Relaxed point defects in Sr5Ga6O14 (P21/c)

Each is one defect in a periodic cell, named by the atoms that it adds and removes. Nearby atoms may have rearranged, and its site needn't be the most stable one. Unless it was free, the lattice is the bulk crystal's, which may come from another functional.

Ga in place of one Sr atom (Ga25O56Sr19, charge +1), loosely relaxed in r2SCAN:
100
Lattice="8.1561 -8.1903 -0.0255 -8.1561 -8.1903 0.0255 -7.7474 0 -10.8604" pbc="T T T"
Sr 0.398 -8.22 -10.851
Sr -12.535 -10.113 -10.823
Sr -11.219 -6.189 -10.761
Sr -9.123 -11.562 -10.458
Sr -9.095 -3.477 -10.502
O -8.666 -14.114 -9.757
O -8.811 -5.985 -9.842
O -3.104 -11.912 -9.541
O -11.247 -11.731 -9.494
O -3.213 -8.317 -9.475
O -5.104 -6.069 -9.408
O -5.283 -14.264 -9.258
O -6.012 -8.933 -9.265
O -11.548 -8.198 -9.171
O -0.611 -9.71 -9.147
O -8.773 -9.574 -9.112
O -6.695 -3.582 -9.146
O -6.058 -0.781 -9.124
O -6.762 -11.711 -8.971
Ga -4.776 -7.732 -8.602
Ga -7.127 -10.009 -8.259
Ga -13.163 -7.692 -8.34
Ga -7.159 -2.004 -8.257
Ga -2.008 -8.904 -8.224
Ga -10.187 -8.876 -8.149
Ga -5.765 -4.857 -8.148
Ga -5.78 -12.968 -8.031
Ga -8.806 -5.979 -8.024
Ga -0.616 -5.989 -7.97
Ga -2.917 -11.803 -7.742
Ga -2.986 -3.593 -7.711
O -1.319 -7.515 -7.199
O -7.128 -5.716 -7.231
O -1.603 -12.905 -7.058
O -9.497 -7.484 -7.128
O -1.63 -4.7 -7.08
O -2.58 -10.142 -6.975
O -7.096 -13.849 -6.949
O -4.497 -12.392 -6.858
O -10.809 -10.101 -6.884
O -4.558 -4.211 -6.909
O -4.631 -7.778 -6.799
O -5.165 -15.778 -6.489
O 0.958 -10.275 -6.49
O -7.208 -9.898 -6.449
Sr -6.689 -7.482 -5.702
Sr -3.088 -14.284 -5.487
Sr -8.073 -12.046 -5.482
Ga 1.672 -6.71 -5.464
Sr -3.174 -6.277 -5.545
Sr -4.549 -10.11 -5.391
Sr -7.865 -4.212 -5.368
Sr -4.868 -1.852 -5.449
Sr -0.797 -8.948 -5.248
Sr -9.411 -8.879 -5.107
O -0.035 -6.421 -4.566
O -8.875 -6.438 -4.364
O -3.006 -8.559 -4.223
O 4.829 -8.601 -4.107
O -3.253 -12.183 -3.991
O -5.273 -6.202 -3.953
O 2.88 -6.209 -4.049
O -3.113 -4.213 -3.927
O -6.185 -11.642 -3.837
O 1.547 -8.796 -3.826
O -6.014 -3.373 -3.771
O -0.607 -10.817 -3.701
O -6.428 -8.852 -3.662
O -0.658 -2.42 -3.657
Ga -4.852 -12.704 -3.172
Ga -4.774 -4.584 -3.121
Ga 1.027 -10.394 -2.873
Ga -2.018 -11.556 -2.751
Ga -7.124 -10.366 -2.825
Ga 2.434 -7.563 -2.757
Ga -1.949 -3.413 -2.765
Ga -5.775 -7.439 -2.651
Ga -0.449 -6.307 -2.716
Ga -0.724 -14.529 -2.574
Ga -2.924 -8.599 -2.418
Ga 5.159 -8.743 -2.329
O -0.854 -4.663 -1.921
O -1.638 -7.41 -1.835
O 1.095 -6.753 -1.773
O -1.211 -12.915 -1.739
O -7.224 -6.741 -1.72
O -1.762 -15.746 -1.624
O -2.612 -10.254 -1.548
O 3.594 -8.148 -1.483
O -4.47 -8.021 -1.482
O -2.65 -2.224 -1.512
O 3.527 -4.587 -1.42
O -4.739 -4.62 -1.307
O 0.959 -10.441 -1.057
O 1.029 -2.217 -1.036
Sr 1.269 -12.991 -0.351
Sr 1.401 -4.765 -0.436
Sr -0.005 -8.165 -0.054
Sr 3.353 -10.262 -0.021
Sr 4.817 -6.185 -0.05

Ga in place of one Sr atom (Ga25O56Sr19, charge -1), loosely relaxed in r2SCAN:
100
Lattice="8.1561 -8.1903 -0.0255 -8.1561 -8.1903 0.0255 -7.7474 0 -10.8604" pbc="T T T"
Sr -2.958 -6.158 -10.867
Sr -7.752 -16.351 -10.842
Sr -12.565 -10.283 -10.836
Sr -9.078 -11.605 -10.468
Sr -9.037 -3.312 -10.499
O -8.672 -14.129 -9.811
O -8.62 -5.913 -9.847
O -3.022 -11.819 -9.574
O -11.2 -11.831 -9.483
O -5.079 -14.214 -9.442
O -3.179 -8.342 -9.441
O -11.275 -8.23 -9.411
O -5.087 -6.073 -9.347
O -5.993 -8.907 -9.227
O -5.94 -0.702 -9.221
O -6.573 -11.689 -9.084
O -8.682 -9.685 -9.096
O -0.493 -9.606 -9.086
O -6.489 -3.481 -9.146
Ga -12.866 -7.668 -8.606
Ga -4.734 -7.74 -8.554
Ga -7.001 -1.899 -8.256
Ga -7.043 -10.087 -8.227
Ga -10.076 -8.88 -8.183
Ga -1.955 -8.893 -8.17
Ga -5.657 -13 -8.144
Ga -5.67 -4.796 -8.099
Ga -8.698 -5.99 -8.035
Ga -0.561 -5.976 -8.01
Ga -2.883 -11.812 -7.768
Ga -2.866 -3.592 -7.701
O -6.99 -13.913 -7.215
O -9.205 -7.58 -7.171
O -1.371 -7.44 -7.196
O -7.077 -5.573 -7.172
O -9.804 -4.826 -7.094
O -1.453 -4.615 -7.086
O -2.47 -10.185 -6.954
O -4.47 -12.338 -6.911
O -10.786 -10.069 -6.94
O -4.421 -4.236 -6.873
O -4.567 -15.69 -6.825
O -4.6 -7.805 -6.756
O 1.08 -10.273 -6.501
O -7.087 -10.006 -6.418
Ga 1.874 -7.231 -5.982
Sr -6.697 -7.444 -5.729
Sr -3.12 -6.237 -5.484
Sr -3.076 -14.361 -5.42
Sr 0.08 -12.267 -5.449
Sr -4.515 -10.148 -5.408
Sr 0.349 -4.28 -5.341
Sr -4.788 -1.982 -5.33
Sr -9.283 -9.069 -5.131
Sr -0.671 -8.709 -5.115
O -8.851 -6.42 -4.395
O -0.879 -6.222 -4.331
O -3.039 -8.64 -4.142
O -3.207 -0.447 -4.121
O -3.235 -12.209 -3.962
O 2.952 -6.185 -3.97
O -3.356 -3.958 -3.976
O -5.215 -6.302 -3.918
O 1.904 -11.753 -3.782
O -6.067 -11.556 -3.736
O -0.679 -10.704 -3.675
O -6.732 -8.821 -3.65
O -0.667 -2.698 -3.671
O 1.599 -8.966 -3.62
Ga -4.814 -12.743 -3.094
Ga -4.889 -4.626 -3.137
Ga 0.961 -10.487 -2.789
Ga -7.201 -10.417 -2.8
Ga 2.286 -7.478 -2.799
Ga -2.03 -11.534 -2.746
Ga -5.856 -7.512 -2.662
Ga -2.121 -3.389 -2.741
Ga -0.733 -14.505 -2.61
Ga -0.82 -6.281 -2.543
Ga -3.019 -8.686 -2.342
Ga 5.077 -8.635 -2.343
O -1.173 -12.884 -1.775
O 0.881 -6.707 -1.831
O -7.247 -6.715 -1.735
O -1.343 -4.708 -1.669
O -1.807 -15.671 -1.629
O -1.813 -7.515 -1.573
O -2.664 -10.332 -1.479
O -4.621 -8.166 -1.479
O 3.508 -8.034 -1.499
O -2.685 -2.099 -1.506
O -4.727 -4.566 -1.336
O 3.446 -4.549 -1.313
O 0.894 -10.522 -0.972
O 0.881 -2.297 -1.01
Sr 1.312 -13.002 -0.373
Sr 1.309 -4.879 -0.342
Sr 3.341 -10.233 -0.011
Sr 0.009 -8.239 -0.036
Sr -3.306 -6.087 -0.033
